Relaxed structures from a DFT study of a free-standing 1.75 nm thick (11-20) film of WC (P-6m2); 12 atomic layers

They can include metastable forms, forms that only their symmetry keeps from distorting, and reference structures, such as a clean host or a free molecule. Many lattices were held, and may come from another functional.

A film (12 C and 12 W atoms), relaxed in PBEsol:
24
Lattice="2.8405 0 0 0 5.0513 0 0 0 31" pbc="T T F"
W 0 2.618 7.642
C 1.42 4.072 7.701
W 0 0.002 8.979
C 1.42 1.669 8.984
W 0 2.529 10.44
C 1.42 4.214 10.442
W 0 0.011 11.879
C 1.42 1.691 11.885
W 0 2.534 13.33
C 1.42 4.214 13.326
W 0 0.011 14.775
C 1.42 1.691 14.778
W 0 2.536 16.225
C 1.42 4.217 16.222
W 0 0.009 17.67
C 1.42 1.689 17.674
W 0 2.536 19.121
C 1.42 4.217 19.115
W 0 0.004 20.56
C 1.42 1.689 20.558
W 0 2.527 22.021
C 1.42 4.195 22.016
C 1.42 1.547 23.299
W 0 0.092 23.358

A film (12 C and 12 W atoms, net moment 0.5 μB), relaxed in r2SCAN:
24
Lattice="2.8405 0 0 0 5.0513 0 0 0 31" pbc="T T F"
W 0 2.621 7.585
C 1.42 4.08 7.642
C 1.42 1.668 8.929
W 0 5.05 8.933
W 0 2.527 10.403
C 1.42 4.213 10.405
W 0 0.008 11.852
C 1.42 1.691 11.858
W 0 2.533 13.314
C 1.42 4.215 13.31
W 0 0.009 14.77
C 1.42 1.693 14.772
W 0 2.535 16.23
C 1.42 4.218 16.228
W 0 0.007 17.686
C 1.42 1.69 17.69
W 0 2.534 19.148
C 1.42 4.217 19.142
W 0 0.001 20.597
C 1.42 1.687 20.595
W 0 2.524 22.067
C 1.42 4.194 22.071
W 0 0.095 23.415
C 1.42 1.554 23.358
